Relaxed structures: Fm-3m Pt(111) on P63/mmc Ti2InN(0001)

4 cells of Pt(111) on 3 of Ti2InN(0001), with [1-10] along [1-100]; the film is strained by −4.6% and −4.6% in the plane and +6.1% along its normal. The learned potential PET-MAD placed the film on the substrate, for up to three pairs of terminations. DFT then relaxed up to 6 Å on each side of the interface, with the rest of the substrate held and the rest of the film rigid, and the same atoms of each slab alone.

The interface (In6N6Pt24Ti12), relaxed in r2SCAN+rVV10:
48
Lattice="0 5.3086 0 -4.5974 -2.6543 0 0 0 40.32" pbc="T T F"
In -3.073 1.757 7.163
In -0.008 1.757 7.163
In -1.541 4.412 7.163
Ti -1.536 0.88 9.618
Ti -3.068 3.534 9.618
Ti -0.004 3.534 9.618
N -3.069 -0.003 10.728
N -1.537 2.651 10.728
N -0.004 5.306 10.728
Ti -3.068 1.766 11.829
Ti -0.003 1.766 11.829
Ti -1.536 4.42 11.829
In -3.065 -1.77 14.185
In -1.532 0.885 14.185
In 0 3.539 14.185
Ti -4.584 -0.891 16.552
Ti -1.533 -0.869 16.562
Ti -3.087 1.762 16.572
N -1.54 2.653 17.591
N -3.066 0.011 17.699
N 0 5.297 17.705
Ti -3.048 -1.757 18.802
Ti -1.502 0.921 18.796
Ti -0.048 3.484 18.822
Pt -1.739 2.638 20.929
Pt -4.093 -1.312 20.992
Pt -1.764 -0.061 21.029
Pt -4.013 1.356 21.109
Pt -3.209 0.131 23.534
Pt -0.923 1.457 23.504
Pt -3.208 2.801 23.498
Pt -0.906 4.112 23.531
Pt -4.454 -1.955 25.959
Pt -2.154 -0.631 25.962
Pt -4.453 0.698 25.973
Pt -2.158 2.026 25.958
Pt -3.36 -0.003 28.397
Pt -1.062 1.324 28.397
Pt -3.36 2.651 28.397
Pt -1.062 3.978 28.397
Pt -2.596 -1.335 30.798
Pt -0.297 -0.008 30.798
Pt -2.596 1.319 30.798
Pt -0.297 2.646 30.798
Pt -4.13 -1.334 33.254
Pt -1.832 -0.007 33.254
Pt -4.13 1.321 33.254
Pt -1.832 2.648 33.254

The strained slab of Fm-3m Pt(111) alone (Pt24), relaxed in r2SCAN+rVV10:
24
Lattice="0 5.3086 0 -4.5974 -2.6543 0 0 0 25.6" pbc="T T F"
Pt -2.693 -0.942 6.755
Pt -0.394 0.385 6.756
Pt -2.693 1.712 6.754
Pt -0.394 3.04 6.754
Pt -3.982 -1.358 9.193
Pt -1.683 -0.031 9.193
Pt -3.982 1.296 9.192
Pt -1.683 2.624 9.192
Pt -2.873 -0.63 11.602
Pt -0.575 0.697 11.602
Pt -2.873 2.024 11.602
Pt -0.575 3.351 11.602
Pt -4.085 -1.184 14.022
Pt -1.786 0.143 14.022
Pt -4.085 1.47 14.022
Pt -1.786 2.798 14.022
Pt -3.32 0.139 16.423
Pt -1.022 1.466 16.423
Pt -3.32 2.793 16.423
Pt -1.022 4.12 16.423
Pt -2.556 -1.187 18.879
Pt -0.258 0.14 18.879
Pt -2.556 1.467 18.879
Pt -0.258 2.794 18.879
